Relaxed structures: F-43m TaRuSb(100) on I4/mmm Ba2ZrO4(001)

2 cells of TaRuSb(100) on 2 of Ba2ZrO4(001), with [001] along [1-10]; the film is strained by −3.7% and −3.7% in the plane and +3.7% along its normal. The learned potential PET-MAD placed the film on the substrate, for up to three pairs of terminations. DFT then relaxed up to 6 Å on each side of the interface, with the rest of the substrate held and the rest of the film rigid, and the same atoms of each slab alone.

The interface (12 Ba, 24 O, 16 Ru, 16 Sb, 16 Ta and 6 Zr atoms), relaxed in r2SCAN+rVV10:
90
Lattice="4.1816 4.1816 0 -4.1816 4.1816 0 0 0 60.48" pbc="T T F"
O -0.012 4.186 7.938
O 4.17 4.186 7.938
Ba -2.087 2.093 8.056
Ba -2.087 6.275 8.056
Zr -0.003 0.002 10.002
O -0.007 2.093 10.008
O -2.095 4.179 10.006
Zr -0.003 4.184 10.002
O 2.086 4.179 10.006
O -0.007 6.275 10.008
Ba 2.088 2.091 12.011
Ba 2.088 6.273 12.011
O -0.005 0.008 12.153
O -0.005 4.19 12.153
O -2.091 2.091 14.616
O 2.091 2.091 14.616
Ba 0 0 14.752
Ba 0 4.182 14.752
Zr -2.091 2.091 16.734
O 0 2.091 16.734
Zr 2.091 2.091 16.734
O -2.091 4.182 16.734
O 2.091 4.182 16.734
O 0 6.272 16.734
Ba 0 0 18.717
Ba 0 4.182 18.717
O -2.091 2.091 18.853
O 2.091 2.091 18.853
O 0.096 4.185 21.332
O 4.118 4.18 21.318
Ba 2.087 2.107 21.469
Ba 2.086 6.257 21.468
O -2.074 4.176 23.348
Zr -0.011 4.183 23.389
O 0.002 2.106 23.459
Zr 4.17 4.183 23.48
O -0.012 6.259 23.463
O 2.076 4.189 23.565
Ba 2.023 2.05 25.503
O -3.961 4.185 25.472
Ba 2.024 6.317 25.503
O -0.097 4.18 25.587
Ru -0.06 4.185 27.585
Sb -0.059 1.761 28.829
Sb -0.059 6.609 28.828
Ta -1.867 4.185 29.25
Ta 1.745 4.185 29.248
Ru 2.035 2.093 30.69
Ru 2.036 6.277 30.69
Ta -0.056 2.089 32.24
Ta -0.056 6.281 32.24
Sb -2.15 4.186 32.308
Sb 2.038 4.186 32.306
Ru -0.056 4.185 33.874
Ru 4.125 4.185 33.874
Sb -0.056 2.096 35.467
Ta -2.147 4.182 35.465
Ta 2.034 4.182 35.465
Sb -0.056 6.277 35.467
Ru 2.035 2.095 37.058
Ru 2.035 6.276 37.058
Ta -0.056 2.091 38.649
Ta -0.056 6.273 38.649
Sb -2.146 4.186 38.65
Sb 2.035 4.186 38.65
Ru -0.056 4.185 40.242
Ru 4.125 4.185 40.242
Sb -0.056 2.096 41.834
Ta -2.147 4.182 41.833
Ta 2.034 4.182 41.833
Sb -0.056 6.277 41.834
Ru 2.035 2.095 43.426
Ru 2.035 6.276 43.426
Ta -0.056 2.091 45.017
Sb -2.146 4.186 45.018
Sb 2.035 4.186 45.018
Ta -0.056 6.273 45.017
Ru -0.056 4.185 46.609
Ru 4.125 4.185 46.609
Sb -0.055 2.094 48.163
Ta -2.141 4.184 48.215
Ta 2.028 4.184 48.214
Sb -0.055 6.278 48.164
Ru 2.034 2.097 49.763
Ru 2.034 6.278 49.763
Ta -0.057 1.938 51.237
Ta -0.056 6.431 51.24
Sb -1.854 4.189 51.609
Sb 1.739 4.187 51.614
Ru 4.125 4.19 52.693

The strained slab of F-43m TaRuSb(100) alone (16 Ru, 16 Sb and 16 Ta atoms), relaxed in r2SCAN+rVV10:
48
Lattice="4.1816 4.1816 0 -4.1816 4.1816 0 0 0 38.4" pbc="T T F"
Ru -0.06 4.189 6.698
Sb -0.06 1.802 7.809
Sb -0.06 6.575 7.809
Ta -1.967 4.188 8.181
Ta 1.846 4.189 8.181
Ru 2.03 2.098 9.661
Ru 2.03 6.279 9.661
Ta -0.06 2.093 11.206
Ta -0.06 6.284 11.206
Sb -2.153 4.189 11.262
Sb 2.033 4.188 11.262
Ru -0.06 4.188 12.831
Ru 4.121 4.188 12.831
Sb -0.06 2.098 14.423
Ta -2.151 4.185 14.422
Ta 2.03 4.185 14.422
Sb -0.06 6.28 14.423
Ru 2.031 2.097 16.015
Ru 2.031 6.279 16.015
Ta -0.061 2.094 17.606
Sb -2.15 4.189 17.607
Sb 2.031 4.189 17.607
Ta -0.061 6.276 17.606
Ru -0.06 4.188 19.198
Ru 4.121 4.188 19.198
Sb -0.06 2.098 20.79
Ta -2.151 4.185 20.789
Ta 2.03 4.185 20.789
Sb -0.06 6.28 20.79
Ru 2.031 2.097 22.382
Ru 2.031 6.279 22.382
Ta -0.061 2.094 23.973
Sb -2.15 4.189 23.974
Sb 2.031 4.189 23.974
Ta -0.061 6.276 23.973
Ru -0.06 4.188 25.566
Ru 4.121 4.188 25.566
Sb -0.059 2.097 27.119
Sb -0.059 6.281 27.121
Ta -2.145 4.187 27.171
Ta 2.024 4.187 27.17
Ru 2.03 2.1 28.72
Ru 2.03 6.281 28.719
Ta -0.061 1.941 30.194
Ta -0.06 6.434 30.196
Sb -1.858 4.191 30.566
Sb 1.735 4.19 30.571
Ru 4.121 4.193 31.65
